Relaxed structures: Pt3Y on amorphous SiO2

The learned potential PET-MAD made the oxide and the electrode by melting and quenching. DFT then relaxed the atoms toward forces of 0.1 eV/Å.

A periodic stack of oxide and electrode (O68Pt47Si34Y15), relaxed in r2SCAN:
164
Lattice="10.5 0 0 0 10.5 0 0 0 26.0751" pbc="T T T"
Si 5.244 0.994 0.066
Si 2.099 7.247 0.158
O 6.387 7.595 0.233
O 1.613 5.697 0.27
O 8.834 8.825 0.344
O 3.794 1.615 0.371
Si 4.926 8.348 0.399
O 8.149 3.121 0.597
Si 2.609 2.464 1.063
Si 7.779 7.858 1.067
O 6.302 1.328 1.238
O 1.704 8.187 1.42
O 8.609 6.533 1.573
Si 7.67 2.021 1.765
O 1.597 1.523 1.891
O 4.593 8.48 1.972
O 8.757 0.848 2.126
O 3.263 3.548 2.083
O 7.253 8.569 2.415
Si 1.455 8.782 2.935
O 10.37 9.27 2.923
Si 5.761 8.66 3.036
Si 8.896 6.113 3.108
O 7.304 2.681 3.217
Si 9.451 0.054 3.398
Si 1.584 1.152 3.473
O 10.09 5.026 3.514
O 2.225 10.133 3.464
Si 3.401 3.526 3.708
O 7.502 5.609 3.79
O 5.712 10.085 3.769
O 2.067 7.581 3.868
O 0.06 1.074 4.032
O 4.872 3.037 4.129
O 5.559 7.469 4.074
O 2.388 2.345 4.239
O 3.168 5.054 4.224
O 9.527 7.184 4.229
O 8.298 10.155 4.51
Si 6.376 2.694 4.566
Si 2.634 6.447 4.893
Si 10.252 5.877 4.973
Si 6.745 10.286 5.009
O 6.476 1.313 5.444
Si 7.49 5.295 5.396
O 6.864 3.843 5.595
O 1.223 5.959 5.619
Si 5.443 7.518 5.675
O 3.861 7.064 5.837
O 9.039 5.324 5.948
O 6.229 9.025 6.054
O 6.606 6.453 6.202
Pt 0.32 7.772 7.824
Pt 9.77 3.678 7.981
Y 7.79 7.92 8.01
Pt 1.791 9.889 8.377
Pt 9.574 9.959 8.746
Pt 3.208 2.381 8.889
Pt 2.849 7.264 8.864
Y 4.454 10.095 9.013
Pt 0.623 1.742 9.175
Pt 4.354 4.925 9.248
Pt 9.413 5.947 9.225
Pt 8.4 1.788 9.26
Pt 5.864 2.505 9.327
Y 1.526 4.677 9.57
Pt 5.488 7.47 9.591
Pt 7.082 10.132 9.832
Y 0.603 8.229 10.473
Y 7.005 4.959 10.559
Pt 2.382 0.477 10.78
Pt 9.598 3.526 10.76
Pt 8.068 7.636 10.846
Pt 3.424 8.384 11.337
Y 4.026 3.006 11.439
Pt 4.909 0.287 11.819
Y 10.024 0.874 11.8
Pt 7.053 2.064 11.794
Pt 10.073 5.936 11.908
Pt 4.587 6.027 11.918
Pt 1.253 3.762 12.442
Pt 7.244 9.705 12.481
Pt 1.446 9.417 12.922
Pt 6.859 7.06 13.152
Pt 9.534 8.249 13.167
Pt 2.534 1.361 13.35
Pt 6.162 4.327 13.348
Y 2.118 6.472 13.431
Y 8.901 3.777 13.503
Y 4.676 8.847 13.852
Pt 8.272 1.101 14.02
Pt 3.452 3.959 13.994
Y 5.384 1.63 14.416
Pt 10.166 6.021 14.626
Pt 0.278 1.845 14.819
Pt 4.808 6.144 14.808
Pt 7.784 9.079 15.013
Y 0.641 9.568 15.596
Y 7.612 6.316 15.844
Pt 7.582 2.921 15.93
Pt 2.612 2.353 15.977
Pt 3.584 10.392 16.036
Pt 2.921 7.73 16.151
Pt 4.962 3.711 16.278
Pt 2.416 5.052 16.287
Pt 8.969 0.672 16.541
Pt 5.534 8.259 16.49
Pt 6.33 0.234 16.6
Y 10.306 3.846 16.83
Pt 0.53 6.88 16.868
Pt 9.038 8.545 17.272
Pt 6.982 4.548 17.847
Y 4.57 5.973 17.863
Pt 9.031 5.992 18.288
O 3.132 9.554 19.844
O 3.128 1.918 20.048
O 4.408 4.458 20.061
O 4.752 7.102 20.133
O 7.708 0.256 20.158
O 9.79 8.914 20.336
O 5.63 2.123 20.545
Si 4.346 8.706 20.545
O 5.455 9.892 20.607
Si 2.759 0.454 20.658
Si 4.226 2.925 20.718
O 1.159 0.385 20.852
Si 6.353 0.732 20.924
Si 8.434 9.575 21.003
Si 4.745 5.71 21.106
Si 0.205 9.735 21.447
O 7.354 8.535 21.666
O 6.054 5.233 21.985
O 3.549 0.423 22.116
O 3.477 5.78 22.112
O 3.85 8.38 22.057
O 9.359 10.345 22.162
O 3.738 3.234 22.258
O 6.852 0.975 22.466
O 1.022 8.816 22.491
Si 3.967 9.649 23.061
Si 3.423 4.551 23.191
Si 6.781 8.423 23.201
O 5.546 9.493 23.501
O 6.106 7.041 23.645
Si 6.136 5.43 23.659
O 1.994 4.58 23.943
Si 7.224 1.405 23.976
O 8.201 2.696 24.004
O 8.17 8.526 24.014
Si 1.288 9.047 24.073
O 4.722 4.78 24.181
O 2.806 9.665 24.208
O 7.369 4.944 24.628
O 0.025 9.875 24.682
O 5.811 1.638 24.758
O 8.054 0.377 24.916
O 1.308 7.669 24.884
Si 8.957 9.554 24.979
Si 8.456 3.796 25.174
O 10.005 4.372 25.154
Si 1.143 4.482 25.35
O 3.702 7.455 25.899
O 1.685 3.124 26.007
O 5.084 9.884 25.997

A periodic stack of oxide and electrode (O68Pt47Si34Y15), relaxed in r2SCAN:
164
Lattice="10.5 0 0 0 10.5 0 0 0 26.3155" pbc="T T T"
O 3.67 10.4 0.139
O 2.702 3.529 0.72
O 5.353 8.485 0.941
Si 6.752 7.709 1.101
O 10.135 7.5 1.155
Si 0.63 6.223 1.307
O 7.905 8.786 1.419
Si 4.31 9.636 1.389
O 10.34 4.805 1.492
O 10.083 10.115 1.902
O 1.678 1.325 1.968
Si 9.39 8.662 2.027
O 3.06 8.825 2.03
Si 2.482 2.752 2.143
O 5.053 0.265 2.27
O 6.628 6.583 2.292
O 1.552 6.684 2.575
Si 0.263 0.882 2.658
O 9.885 2.286 2.672
Si 10.443 3.831 2.799
O 3.872 2.493 2.889
O 4.074 6.519 2.981
Si 2.826 7.568 3.021
O 1.536 3.668 3.094
Si 4.728 1.258 3.509
Si 5.554 6.919 3.459
O 9.223 8.206 3.591
O 5.671 8.566 3.729
O 9.715 4.759 3.864
O 0.493 0.278 4.15
O 6.056 1.907 4.16
O 3.818 0.366 4.531
O 2.732 8.269 4.48
O 7.419 4.212 4.959
O 5.831 6.629 5.058
Si 8.899 4.833 5.241
Si 8.918 8.041 5.156
Si 5.92 8.273 5.341
Si 3.319 9.545 5.33
Si 6.747 2.748 5.394
O 8.982 6.47 5.64
O 7.473 8.613 5.718
Si 0.479 10.402 5.723
O 8.029 1.865 5.913
O 10.012 9.002 5.986
O 4.678 8.982 6.12
O 1.998 10.007 6.176
O 9.694 3.851 6.251
O 10.425 1.183 6.508
O 5.7 2.977 6.559
Si 9.289 2.348 6.871
Y 9.602 8.146 8.377
Y 6.055 3.157 8.597
Pt 1.046 3.818 8.87
Pt 8.973 2.599 9.108
Pt 3.547 4.766 9.169
Pt 1.223 6.419 9.233
Pt 3.669 7.509 9.211
Pt 1.831 1.327 9.336
Pt 9.302 5.199 9.271
Pt 1.532 9.167 9.296
Pt 6.001 5.857 9.522
Pt 6.104 8.627 9.5
Pt 9.888 0.215 9.588
Pt 7.241 0.524 9.687
Pt 3.932 10.162 9.824
Pt 4.058 2.256 10.319
Pt 8.085 7.246 10.382
Y 1.974 4.185 11.37
Pt 9.844 8.978 11.549
Pt 8.932 1.693 11.64
Y 7.807 4.419 11.588
Pt 4.99 4.513 11.599
Pt 4.748 7.453 11.626
Pt 10.189 6.125 11.733
Y 2.006 7.803 11.658
Y 1.3 0.743 11.95
Pt 6.214 1.918 11.947
Y 6.894 9.49 12.003
Pt 4.084 10.087 12.492
Pt 10.286 3.708 13.014
Pt 3.798 2.259 13.065
Pt 3.369 5.802 13.348
Pt 6.451 6.533 13.285
Pt 8.984 7.628 13.637
Pt 0.808 9.152 13.917
Pt 8.771 10.336 13.975
Pt 7.987 2.422 14.068
Pt 2.008 3.634 14.449
Pt 8.446 5.131 14.412
Pt 0.237 1.58 14.487
Y 5.575 4.201 14.52
Y 0.781 6.281 14.669
Y 4.171 8.101 14.688
Pt 2.723 0.344 14.804
Y 5.778 0.756 14.774
Pt 7.021 8.604 14.998
Pt 3.797 2.535 16.124
Pt 3.206 5.205 16.224
Pt 1.946 8.743 16.317
Pt 8.706 1.352 16.412
Pt 6.546 6.397 16.456
Y 9.534 8.958 16.468
Pt 7.464 3.839 16.606
Y 0.08 3.569 16.747
Pt 9.209 6.173 16.864
Pt 0.843 0.748 17.018
Pt 5.911 9.351 17.153
Pt 6.199 1.599 17.281
Pt 1.253 6.562 17.438
Pt 4.138 7.354 17.379
Y 3.611 0.137 17.733
Y 5.16 4.415 18.015
O 0.443 4.095 18.748
Si 0.862 0.939 19.282
O 2.556 1.292 19.648
O 0.544 9.963 19.975
O 4.922 0.378 20.075
O 8.628 3.613 20.092
Si 10.29 3.59 20.096
O 6.127 4.984 20.143
O 0.196 2.036 20.328
O 4.443 3.081 20.509
Si 3.832 1.572 20.563
O 0.24 7.276 20.555
Si 7.638 4.605 20.85
Si 0.345 8.835 21.084
O 8.453 5.935 21.243
O 0.204 4.651 21.32
Si 5.328 4.158 21.382
Si 10.074 6.132 21.525
Si 4.913 10.271 21.62
O 4.221 8.823 21.756
O 9.444 9.032 21.914
O 6.779 3.792 22.043
O 3.832 0.978 22.081
O 1.584 8.941 22.129
O 4.334 4.909 22.359
O 6.294 10.399 22.429
Si 2.977 8.536 22.798
O 10.178 6.799 23.033
O 2.96 6.971 23.189
Si 9.276 8.155 23.283
O 10.443 1.3 23.492
O 7.795 7.554 23.513
Si 3.999 5.831 23.666
Si 6.409 0.045 24.063
O 5.372 6.568 24.095
O 3.268 9.453 24.083
O 7.877 0.647 24.425
O 9.674 9.245 24.441
Si 9.493 0.379 24.52
O 5.103 0.894 24.538
Si 6.584 7.522 24.571
O 2.404 1.35 24.721
O 6.17 9.082 24.709
Si 0.871 1.865 24.767
O 3.341 4.861 24.779
Si 3.612 0.298 24.918
O 1.027 3.47 25.026
O 10.324 1.053 25.798
Si 2.133 4.424 25.794
O 7.067 6.974 26.012
O 1.531 5.86 26.308

A periodic stack of oxide and electrode (O68Pt47Si34Y15), relaxed in r2SCAN:
164
Lattice="10.5 0 0 0 10.5 0 0 0 26.6501" pbc="T T T"
Si 2.444 5.18 0.083
Si 1.08 9.397 0.268
O 0.001 1.892 0.405
O 0.866 5.359 0.478
Si 10.283 6.579 0.454
O 0.579 7.946 0.715
O 5.69 8.067 1.236
O 3.249 4.351 1.258
Si 3.363 2.709 1.43
O 9.146 6.508 1.597
O 1.143 10.348 1.571
Si 0.657 1.38 1.811
O 1.964 2.27 2.122
O 4.569 2.033 2.283
O 6.312 10.443 2.364
Si 6.153 8.818 2.596
O 10.088 1.462 3.031
Si 8.786 7.026 3.082
O 7.602 8.167 3.061
Si 5.645 1.201 3.177
O 4.876 8.627 3.628
O 6.663 2.361 3.706
O 10.226 7.397 3.823
O 8.24 5.73 3.872
O 9.937 3.665 4.433
O 5.117 0.458 4.548
Si 9.937 2.036 4.549
O 2.648 10.347 4.461
Si 4.125 9.656 4.673
O 4.339 4.706 4.837
O 1.807 5.677 4.838
O 3.208 2.353 4.896
Si 8.973 4.846 5.006
Si 0.562 6.765 5.088
Si 7.151 2.649 5.239
O 8.503 1.682 5.316
O 0.711 1.491 5.38
Si 2.295 1.109 5.479
Si 4.266 3.265 5.681
O 7.732 4.093 5.722
Si 3.122 5.349 5.721
O 9.932 5.856 5.868
O 1.34 7.956 5.851
O 5.711 2.642 6.081
O 3.913 8.858 6.076
O 3.303 4.049 6.847
O 3.323 6.511 6.829
Si 2.668 8.084 6.871
O 2.798 0.88 6.976
Pt 10.045 8.675 8.153
Y 3.5 0.318 8.914
Y 3.417 5.159 9.011
Pt 1.991 8.419 8.98
Pt 8.19 7.228 9.109
Pt 8.249 10.118 9.37
Pt 0.47 0.061 9.721
Pt 5.97 6.299 9.843
Pt 5.943 8.96 9.838
Y 9.145 2.292 9.891
Pt 6.248 1.258 10.118
Pt 9.397 5.149 10.169
Pt 6.746 3.859 10.393
Pt 4.096 2.789 10.463
Pt 1.258 3.767 10.531
Pt 3.76 7.5 10.69
Pt 1.269 6.392 10.816
Y 9.629 8.278 11.167
Pt 2.101 1.289 11.416
Pt 1.841 9.081 11.71
Pt 4.585 5.171 11.826
Pt 4.575 10.216 11.866
Pt 7.408 10.275 12.055
Pt 10.175 0.549 12.185
Y 6.125 7.581 12.413
Pt 8.334 2.467 12.593
Pt 2.728 3.534 12.789
Y 10.029 4.628 12.896
Y 5.475 2.204 13.018
Pt 6.964 4.681 13.02
Y 2.611 6.671 13.416
Pt 8.531 8.285 13.729
Y 3.09 10.483 14.198
Pt 0.856 1.827 14.279
Pt 0.502 9.525 14.287
Pt 5.983 9.69 14.317
Y 8.555 0.586 14.695
Pt 0.052 6.834 14.721
Pt 5.016 4.92 14.826
Pt 1.437 4.447 14.941
Pt 3.433 2.627 15.157
Pt 4.733 7.528 15.193
Pt 7.542 3.322 15.317
Y 7.521 6.273 15.482
Pt 5.773 1.391 15.944
Pt 1.969 8.245 16.164
Pt 10.089 3.207 16.311
Pt 9.611 8.723 16.493
Pt 3.203 5.871 16.576
Pt 4.268 9.762 16.606
Pt 7.086 9.616 16.821
Y 0.708 0.571 16.992
Pt 8.274 1.562 17.371
Pt 3.242 1.454 17.453
Pt 1.969 3.778 17.587
Y 0.256 6.122 17.591
Pt 8.312 4.628 17.686
Y 5.393 3.559 17.798
Pt 7.912 7.311 17.942
Y 4.878 7.622 18.214
Pt 3.568 5.318 19.11
Pt 6.367 5.67 19.271
Si 8.997 0.85 19.452
O 5.818 2.357 19.498
O 10.06 10.05 19.785
O 9.901 2.156 19.938
O 10.486 7.297 20.166
O 7.733 0.724 20.476
O 0.418 4.621 20.513
O 5.2 10.449 20.543
Si 6.196 1.288 20.595
Si 10.21 8.822 20.851
Si 10.27 3.196 21.075
Si 0.453 6.09 21.219
O 3.639 8.55 21.612
O 1.927 6.525 21.748
O 8.82 8.742 21.651
O 1.002 8.954 21.868
Si 4.845 9.605 21.886
O 8.999 3.664 22.007
O 6.06 1.85 22.145
O 0.797 2.452 22.105
Si 2.277 8.014 22.33
O 6.202 8.822 22.306
O 9.925 6.058 22.472
Si 7.737 8.825 22.835
O 4.342 0.137 23.042
Si 9.368 4.706 23.207
Si 5.217 1.46 23.465
Si 0.611 2.546 23.715
O 7.998 10.14 23.739
O 7.902 7.549 23.779
O 2.51 7.902 23.934
O 4.356 2.71 24.017
O 0.127 4.073 24.026
O 8.133 5.032 24.187
O 9.973 1.605 24.347
O 1.936 2.051 24.458
O 6.061 1.024 24.77
Si 8.077 6.474 24.943
Si 7.303 0.09 25.138
Si 3.185 2.813 25.119
O 4.761 8.149 25.331
O 2.718 4.336 25.375
Si 3.167 7.965 25.426
O 9.505 6.638 25.691
Si 9.855 1.018 25.844
O 0.033 10.045 25.869
O 6.84 6.631 25.975
O 6.968 9.273 25.993
O 8.276 0.93 26.102
O 2.521 9.227 26.207
Si 6.039 8.009 26.31
O 2.973 6.656 26.361
O 3.525 2.139 26.557

A periodic stack of oxide and electrode (O68Pt47Si34Y15), relaxed in r2SCAN:
164
Lattice="10.5 0 0 0 10.5 0 0 0 25.7916" pbc="T T T"
O 3.53 9.054 0.112
Si 7.43 4.346 0.204
O 6.121 5.282 0.273
O 0.054 3.079 0.649
O 8.746 5.047 0.821
Si 4.636 5.697 0.76
O 8.297 9.179 0.896
O 7.219 2.973 1.024
O 2.633 2.613 1.05
O 0.779 5.527 1.286
Si 10.103 4.423 1.439
O 4.627 7.131 1.514
Si 3.536 8.329 1.584
O 4.093 4.614 1.81
O 2.067 7.736 1.88
O 4.999 2.127 2.019
Si 3.704 3.087 2.155
Si 0.866 6.78 2.32
O 9.949 7.569 2.256
Si 9.142 8.963 2.254
Si 6.508 2.55 2.418
O 10.232 10.129 2.469
O 3.884 9.372 2.746
O 9.912 4.16 3.03
O 7.381 1.399 3.155
O 1.051 1.595 3.467
O 6.387 3.81 3.461
O 8.083 9.089 3.482
O 3.14 3.057 3.664
O 1.037 6.101 3.789
O 7.472 6.585 3.756
Si 0.2 0.289 3.868
Si 0.146 4.84 4.33
Si 7.168 8.091 4.328
Si 4.397 9.565 4.272
O 4.829 0.607 4.443
Si 1.923 2.448 4.538
O 5.662 8.551 4.469
Si 7.995 1.35 4.685
O 9.432 0.717 4.751
O 1.018 9.811 4.833
O 1.042 3.719 5.067
Si 6.642 3.675 5.07
O 8.057 2.888 5.197
Si 8.011 6.065 5.225
O 9.486 5.466 5.285
O 3.342 9.293 5.443
O 6.999 0.582 5.709
O 2.357 1.413 5.729
O 5.473 2.801 5.742
O 6.85 5.1 5.786
O 7.811 7.624 5.849
Si 5.461 1.155 5.853
Si 2.088 10.197 6.055
O 4.688 0.769 7.162
Y 7.886 7.961 8.2
Pt 1.399 9.63 8.176
Y 3.373 2.062 8.285
Pt 0.56 1.655 8.439
Pt 9.2 3.593 8.475
Pt 1.325 4.2 8.508
Pt 9.03 10.472 8.668
Pt 7.192 5.314 8.797
Pt 9.882 6.082 8.917
Pt 2.002 6.975 9.038
Pt 7.187 1.952 9.092
Pt 4.588 6.352 9.241
Pt 6.244 10.004 9.168
Pt 3.781 9.06 9.258
Pt 5.284 3.755 9.61
Pt 10.373 8.455 10.062
Pt 9.474 2.017 10.59
Pt 2.88 4.638 10.572
Y 1.466 0.419 10.907
Pt 6.472 6.652 11.02
Y 8.552 4.643 11.136
Pt 3.838 2.062 11.195
Y 8.134 10.038 11.268
Pt 0.718 6.283 11.447
Pt 4.968 10.201 11.506
Y 3.547 7.615 11.628
Pt 6.837 2.196 11.768
Pt 0.749 3.524 11.821
Pt 8.868 7.428 12.133
Y 5.165 4.432 12.443
Pt 0.621 8.758 12.748
Pt 6.385 8.427 13.011
Pt 9.947 1.494 13.132
Pt 2.424 5.22 13.193
Pt 3.021 10.037 13.291
Pt 7.269 5.941 13.634
Pt 7.372 0.445 13.801
Pt 5.016 1.735 13.827
Y 2.35 2.339 13.808
Pt 7.432 3.312 14.242
Y 10.08 4.472 14.24
Pt 4.539 6.55 14.327
Y 8.791 8.674 14.718
Pt 0.923 0.05 14.902
Y 1.935 7.573 14.964
Y 5.247 9.564 15.353
Pt 9.157 1.222 15.704
Pt 2.681 4.545 15.735
Pt 8.043 5.491 16.113
Pt 6.456 1.628 16.215
Pt 3.643 1.719 16.241
Y 5.383 4.372 16.211
Pt 0.892 2.695 16.323
Pt 0.356 5.359 16.785
Pt 2.757 9.792 16.756
Pt 4.128 7.458 16.937
Pt 6.69 7.597 16.949
Pt 7.848 9.928 17.133
Pt 9.357 7.617 17.21
Y 8.784 3.294 17.366
Pt 1.499 7.601 17.604
Y 0.14 10.104 17.731
O 5.025 4.328 18.619
O 2.591 2.595 19.632
O 7.581 3.49 19.629
O 10.274 3.628 19.737
Si 3.736 3.823 19.653
Si 6.138 4.331 19.906
O 2.488 4.903 19.934
Si 1.411 3.654 20.191
O 0.014 9.654 20.385
O 9.161 1.447 20.524
Si 8.924 3.052 20.535
O 6.56 5.786 20.457
O 8.621 7.443 20.578
O 4.938 3.646 20.816
Si 9.69 8.441 21.244
Si 9.842 0.309 21.442
Si 7.379 6.798 21.431
O 1.187 3.385 21.776
O 8.56 3.49 22.01
O 6.533 8.011 22.088
O 8.888 9.645 22.069
O 0.116 7.603 22.273
O 0.224 0.933 22.646
O 7.988 5.949 22.666
O 2.333 5.359 22.936
Si 1.218 4.215 23.159
Si 8.645 4.583 23.209
O 4.832 9.736 23.445
O 10.22 4.766 23.48
Si 6.193 8.786 23.472
O 3.204 7.723 23.552
Si 0.305 7.908 23.878
O 1.06 9.338 23.968
Si 0.432 0.302 24.164
Si 2.626 6.357 24.164
O 7.315 9.636 24.213
O 7.791 4.025 24.441
O 1.743 3.449 24.456
Si 4.145 8.65 24.471
O 5.552 7.773 24.601
O 9.364 8.047 24.59
O 1.147 6.804 24.684
O 9.504 0.198 24.896
Si 8.6 9.382 25.123
O 1.383 1.095 25.16
O 3.577 5.756 25.307
Si 1.449 2.578 25.782

A periodic stack of oxide and electrode (O68Pt47Si34Y15), relaxed in r2SCAN:
164
Lattice="10.5 0 0 0 10.5 0 0 0 26.447" pbc="T T T"
O 1.899 1.568 0.201
Si 0.996 2.924 0.436
O 5.146 7.811 0.435
O 7.822 9.548 0.459
O 1.581 4.406 0.661
O 1.429 9.49 0.688
O 0.832 6.931 1.097
Si 6.252 4.961 1.332
O 7.528 6.049 1.453
O 4.756 5.548 1.571
O 0.028 2.711 1.718
Si 1.525 8.252 1.747
Si 4.53 7.16 1.78
O 3.05 7.765 2.023
Si 7.992 9.848 2.016
O 6.712 0.319 2.338
O 9.485 10.451 2.276
O 6.857 4.137 2.639
Si 8.01 5.332 2.869
O 9.536 4.801 3.021
O 7.842 8.563 3.005
O 5.394 7.483 3.081
O 0.767 8.737 3.104
Si 10.294 3.352 3.198
Si 0.027 10.142 3.515
O 1.243 0.711 3.783
Si 6.261 0.481 3.877
O 9.276 2.465 4.046
Si 6.677 7.896 3.963
O 1.2 3.299 4.055
O 7.625 6.32 4.111
O 4.855 1.209 4.216
O 5.99 9.478 4.508
O 7.425 1.155 4.678
O 9.582 10.297 4.837
Si 1.429 1.899 4.912
Si 8.995 1.333 5.206
O 6.385 7.635 5.613
O 2.861 1.802 5.698
Si 4.363 1.176 5.77
O 0.213 1.744 5.998
Si 5.753 9.047 6.403
O 4.329 10.116 6.423
Y 7.819 6.14 6.491
O 8.406 1.741 6.736
O 5.515 1.884 6.707
O 6.897 10.155 6.854
Si 6.919 1.238 7.386
Pt 9.012 8.441 7.377
Pt 0.357 6.651 7.48
Pt 2.887 7.071 8.053
Y 10.23 2.036 8.225
Pt 5.448 7.427 8.188
Pt 9.482 4.707 8.331
Pt 1.722 4.608 8.531
Y 3.526 9.895 8.773
Pt 0.931 8.695 8.902
Pt 6.881 5.03 9.002
Pt 4.26 5.139 9.141
Pt 2.493 2.138 9.294
Pt 6.663 9.38 9.456
Pt 9.219 10.101 9.502
Pt 7.313 1.555 9.605
Y 8.658 7.079 9.766
Pt 5.049 2.794 9.958
Pt 1.174 0.243 10.531
Pt 8.77 3.841 10.636
Y 1.905 6.535 10.691
Pt 1.076 3.721 11.004
Y 5.474 7.179 11.137
Pt 9.43 1.429 11.387
Pt 4.998 10.232 11.358
Pt 10.333 8.556 11.53
Pt 4.031 4.582 11.77
Pt 10.052 5.698 12.007
Pt 2.636 9.133 12.024
Y 3.156 1.825 12.096
Y 7.712 9.932 12.158
Y 6.626 3.284 12.316
Pt 7.904 7.04 12.654
Pt 10.392 2.906 13.261
Pt 3.708 7.021 13.276
Y 0.295 10.48 13.617
Pt 0.923 7.542 13.695
Pt 5.661 0.906 13.81
Y 1.833 4.84 13.796
Pt 5.915 5.671 13.982
Pt 6.071 8.542 13.955
Pt 8.463 4.538 14.211
Pt 4.347 3.425 14.334
Pt 8.272 1.767 14.447
Y 3.526 9.598 14.669
Pt 1.977 2.001 14.831
Pt 9.115 7.039 15.124
Pt 8.366 9.596 15.07
Pt 3.854 5.736 15.865
Pt 0.029 3.619 15.957
Y 6.63 3.581 16.114
Pt 0.985 6.156 16.139
Pt 0.407 8.81 16.078
Pt 10.259 0.922 16.156
Pt 4.291 1.625 16.291
Pt 6.761 0.729 16.382
Y 6.351 7.308 16.402
Pt 2.156 0.066 16.879
Pt 2.867 7.93 16.86
Pt 8.642 5.429 17.029
Y 2.534 3.624 17.179
Pt 4.775 9.681 17.163
O 9.162 4.225 18.981
O 1.271 2.775 19.276
O 1.219 5.411 19.268
Si 0.266 4.085 19.514
O 2.481 0.319 20.315
O 2.475 7.927 20.366
Si 1.551 1.664 20.533
Si 1.912 6.363 20.49
Si 8.658 4.492 20.582
O 0.063 0.947 20.686
O 9.575 8.502 20.684
O 8.577 6.085 20.794
O 3.062 5.299 20.982
O 7.355 3.748 21.146
O 10.155 3.955 21.06
Si 2.368 9.392 21.163
Si 10.047 9.976 21.281
O 0.662 6.513 21.483
Si 9.649 7.086 21.512
O 2.303 2.723 21.607
O 4.822 3.457 21.935
Si 3.283 4.023 22.005
O 0.937 9.477 21.97
O 8.669 10.336 22.011
Si 6.377 3.184 22.351
O 3.403 9.552 22.398
O 6.77 1.612 22.574
Si 8.074 0.812 23.129
O 9.295 7.006 23.081
O 9.285 1.842 23.51
O 3.026 4.773 23.452
O 6.682 3.924 23.741
O 2.508 7.521 23.661
Si 2.973 9.09 23.906
Si 3.248 6.182 24.264
O 4.825 6.539 24.44
O 7.82 10.415 24.447
Si 9.381 6.622 24.656
O 1.925 10.095 24.659
O 4.302 9.097 24.815
O 6.769 8.143 24.879
O 8.284 5.478 25.015
Si 9.582 2.034 25.094
Si 7.411 4.123 25.173
O 0.267 5.967 25.182
Si 5.255 7.875 25.281
O 9.248 8.102 25.326
O 0.236 3.094 25.446
Si 7.963 9.092 25.391
O 8.22 2.77 25.623
O 10.186 0.616 25.707
O 2.75 6.151 25.798
Si 1.253 0.17 26.044
O 6.281 4.288 26.319
Si 1.297 5.855 26.429
